Relaxed structures: Fm-3m Rb2Te(111) on R-3m B6O(10-11)

3 cells of Rb2Te(111) on 4 of B6O(10-11), with [11-2] along [1-10-1]; the film is strained by +3.4% and −2.9% in the plane and −0.1% along its normal. The learned potential PET-MAD placed the film on the substrate, for up to three pairs of terminations. DFT then relaxed up to 6 Å on each side of the interface, with the rest of the substrate held and the rest of the film rigid, and the same atoms of each slab alone.

The interface (192 B, 32 O, 24 Rb and 12 Te atoms), relaxed in r2SCAN+rVV10:
260
Lattice="10.2609 0 0 4.6344 9.1546 0 0 0 48" pbc="T T F"
O 0.652 0.4 6.569
O 5.783 0.4 6.569
O 2.97 4.977 6.569
O 8.1 4.977 6.569
B 3.692 2.268 6.874
B 8.823 2.268 6.874
B 5.06 3.11 6.88
B 10.191 3.11 6.88
B 6.01 6.845 6.874
B 11.14 6.845 6.874
B 7.378 7.687 6.88
B 12.508 7.687 6.88
B 5.157 1.421 7.287
B 10.288 1.421 7.287
B 3.598 3.957 7.287
B 8.728 3.957 7.287
B 7.475 5.998 7.287
B 12.605 5.998 7.287
B 5.915 8.534 7.287
B 11.045 8.534 7.287
B 3.585 1.151 8.184
B 8.716 1.151 8.184
B 2.647 2.679 8.184
B 6.117 2.707 8.172
B 7.778 2.679 8.184
B 11.248 2.707 8.172
B 5.177 4.234 8.173
B 10.307 4.234 8.173
B 5.903 5.728 8.184
B 11.033 5.728 8.184
B 4.964 7.256 8.184
B 8.434 7.284 8.172
B 10.095 7.256 8.184
B 13.565 7.284 8.172
B 7.494 8.812 8.173
B 12.625 8.812 8.173
B 5.107 1.477 9.058
B 10.237 1.477 9.058
B 3.625 3.888 9.058
B 8.755 3.888 9.058
B 7.424 6.055 9.058
B 12.555 6.055 9.058
B 5.942 8.466 9.058
B 11.072 8.466 9.058
B 3.6 2.213 9.614
B 8.73 2.213 9.614
B 5.121 3.147 9.577
B 10.251 3.147 9.577
B 5.917 6.791 9.614
B 11.048 6.791 9.614
B 7.438 7.724 9.577
B 12.568 7.724 9.577
O 0.68 0.417 9.825
O 5.811 0.417 9.825
O 2.997 4.995 9.825
O 8.128 4.995 9.825
O 5.762 3.541 10.867
O 10.893 3.541 10.867
O 8.079 8.119 10.867
O 13.21 8.119 10.867
B 1.319 0.811 11.102
B 6.45 0.811 11.102
B 2.858 1.757 11.061
B 7.989 1.757 11.061
B 3.636 5.388 11.102
B 8.767 5.388 11.102
B 5.176 6.334 11.061
B 10.306 6.334 11.061
B 2.819 0.076 11.635
B 7.95 0.076 11.635
B 1.341 2.481 11.635
B 6.471 2.481 11.635
B 5.137 4.653 11.635
B 10.267 4.653 11.635
B 3.658 7.059 11.635
B 8.789 7.059 11.635
B 3.791 1.285 12.502
B 5.478 1.258 12.521
B 8.921 1.285 12.502
B 10.609 1.258 12.521
B 2.858 2.801 12.502
B 7.989 2.801 12.502
B 3.597 4.319 12.521
B 8.728 4.319 12.521
B 7.796 5.836 12.521
B 12.926 5.836 12.521
B 6.108 5.862 12.502
B 11.238 5.862 12.502
B 5.176 7.379 12.502
B 10.306 7.379 12.502
B 5.914 8.897 12.521
B 11.045 8.897 12.521
B 2.797 0.062 13.388
B 7.928 0.062 13.388
B 1.319 2.468 13.388
B 6.45 2.468 13.388
B 5.115 4.64 13.388
B 10.245 4.64 13.388
B 3.636 7.045 13.388
B 8.767 7.045 13.388
B 2.819 1.733 13.921
B 7.95 1.733 13.921
B 5.137 6.31 13.921
B 10.267 6.31 13.921
B 1.28 0.787 13.963
B 6.41 0.787 13.963
B 3.597 5.364 13.963
B 8.728 5.364 13.963
O 5.824 3.579 14.157
O 10.954 3.579 14.157
O 8.141 8.157 14.157
O 13.272 8.157 14.157
O 3.445 2.117 15.217
O 8.575 2.117 15.217
O 5.762 6.695 15.217
O 10.893 6.695 15.217
B 0.541 0.333 15.411
B 5.672 0.333 15.411
B 2.858 4.91 15.411
B 7.989 4.91 15.411
B 6.45 3.964 15.452
B 11.58 3.964 15.452
B 8.767 8.541 15.452
B 13.897 8.541 15.452
B 4.154 1.057 15.985
B 9.285 1.057 15.985
B 2.819 3.229 15.985
B 7.95 3.229 15.985
B 6.471 5.634 15.985
B 11.602 5.634 15.985
B 5.137 7.806 15.985
B 10.267 7.806 15.985
B 5.672 1.377 16.852
B 10.802 1.377 16.852
B 6.41 2.895 16.872
B 11.541 2.895 16.872
B 3.791 4.438 16.852
B 5.478 4.412 16.872
B 8.921 4.438 16.852
B 10.609 4.412 16.872
B 7.989 5.955 16.852
B 13.119 5.955 16.852
B 8.728 7.472 16.872
B 13.858 7.472 16.872
B 6.108 9.015 16.852
B 7.795 8.989 16.872
B 11.238 9.015 16.852
B 12.926 8.989 16.872
B 4.132 1.044 17.739
B 9.263 1.044 17.739
B 2.797 3.215 17.739
B 7.928 3.215 17.739
B 6.449 5.621 17.739
B 11.58 5.621 17.739
B 5.115 7.793 17.739
B 10.245 7.793 17.739
B 0.502 0.309 18.271
B 5.633 0.309 18.271
B 6.41 3.94 18.313
B 11.541 3.94 18.313
B 2.819 4.886 18.271
B 7.95 4.886 18.271
B 8.728 8.517 18.313
B 13.858 8.517 18.313
O 3.507 2.155 18.507
O 8.637 2.155 18.507
O 5.824 6.732 18.507
O 10.954 6.732 18.507
O 6.265 0.703 19.539
O 3.455 5.284 19.54
O 1.137 0.692 19.558
O 8.584 5.268 19.56
B 4.139 2.546 19.8
B 9.257 2.531 19.816
B 5.674 3.486 19.77
B 10.802 3.48 19.752
B 6.45 7.114 19.79
B 11.581 7.127 19.804
B 7.999 8.066 19.788
B 13.115 8.072 19.772
B 5.639 1.797 20.324
B 10.762 1.786 20.331
B 4.15 4.228 20.323
B 9.274 4.206 20.338
B 7.965 6.376 20.329
B 13.087 6.379 20.325
B 6.479 8.796 20.335
B 11.592 8.809 20.33
B 4.096 1.469 21.219
B 9.229 1.464 21.231
B 3.16 3.004 21.21
B 6.611 3.005 21.212
B 8.288 2.976 21.242
B 11.748 2.989 21.175
B 5.669 4.532 21.207
B 10.796 4.539 21.189
B 6.428 6.037 21.197
B 11.546 6.051 21.224
B 5.482 7.58 21.204
B 8.927 7.59 21.22
B 10.604 7.583 21.224
B 14.051 7.598 21.209
B 7.997 9.11 21.225
B 13.11 9.128 21.21
B 10.782 1.704 22.094
B 5.651 1.754 22.084
B 9.211 4.232 22.097
B 4.111 4.272 22.088
B 8.007 6.324 22.092
B 13.104 6.333 22.086
B 6.461 8.857 22.106
B 11.548 8.854 22.097
B 10.682 3.383 22.396
B 6.552 7.166 22.413
B 4.211 2.607 22.506
B 5.562 3.427 22.55
B 11.657 7.186 22.529
B 12.995 8.012 22.533
B 9.269 2.508 22.679
B 7.976 8.036 22.686
O 6.281 0.729 22.837
O 3.49 5.316 22.821
O 8.622 5.284 22.842
O 1.17 0.705 22.852
Rb 10.753 5.302 24.671
Rb 4.778 7.999 24.688
Te 8.947 2.126 24.926
Te 8.447 8.198 24.93
Rb 6.831 5.046 24.977
Rb 5.489 1.963 25.385
Te 3.554 5.003 26.258
Rb 1.923 1.931 26.636
Rb 11.978 8.02 26.73
Rb 8.767 2.037 29.516
Rb 3.472 5.088 29.516
Rb 8.437 8.14 29.516
Te 1.946 2.007 30.739
Te 6.911 5.059 30.739
Te 11.876 8.11 30.739
Rb 5.381 1.977 31.965
Rb 10.346 5.028 31.965
Rb 5.051 8.08 31.965
Rb 1.927 2.037 34.411
Rb 6.892 5.088 34.411
Rb 11.857 8.14 34.411
Te 5.366 2.007 35.635
Te 10.331 5.059 35.635
Te 5.035 8.11 35.635
Rb 8.802 1.977 36.861
Rb 3.506 5.028 36.861
Rb 8.471 8.08 36.861
Rb 5.346 2.055 39.292
Rb 10.311 5.106 39.292
Rb 5.016 8.158 39.292
Te 8.778 2.022 40.557
Te 3.482 5.074 40.557
Te 8.447 8.126 40.557
Rb 1.949 2.001 41.736
Rb 6.914 5.053 41.736
Rb 11.879 8.104 41.736

The strained slab of Fm-3m Rb2Te(111) alone (24 Rb and 12 Te atoms), relaxed in r2SCAN+rVV10:
36
Lattice="10.2609 0 0 4.6344 9.1546 0 0 0 30.24" pbc="T T F"
Rb 5.484 2.046 6.562
Rb 10.441 5.107 6.58
Rb 5.15 8.155 6.574
Te 8.909 2.035 7.765
Te 3.62 5.085 7.766
Te 8.582 8.143 7.754
Rb 2.101 2.008 9.027
Rb 7.063 5.049 9.027
Rb 12.024 8.117 9.03
Rb 8.884 2.089 11.458
Rb 3.589 5.141 11.458
Rb 8.554 8.193 11.458
Te 2.063 2.06 12.681
Te 7.028 5.112 12.681
Te 11.993 8.163 12.681
Rb 5.498 2.029 13.907
Rb 10.463 5.081 13.907
Rb 5.168 8.132 13.907
Rb 2.044 2.089 16.354
Rb 7.009 5.141 16.354
Rb 11.974 8.193 16.354
Te 5.483 2.06 17.577
Te 10.448 5.112 17.577
Te 5.152 8.163 17.577
Rb 8.919 2.029 18.803
Rb 3.623 5.081 18.803
Rb 8.588 8.132 18.803
Rb 5.463 2.107 21.234
Rb 10.428 5.159 21.234
Rb 5.133 8.211 21.234
Te 8.895 2.075 22.499
Te 3.599 5.127 22.499
Te 8.564 8.178 22.499
Rb 2.066 2.054 23.678
Rb 7.031 5.105 23.678
Rb 11.996 8.157 23.678
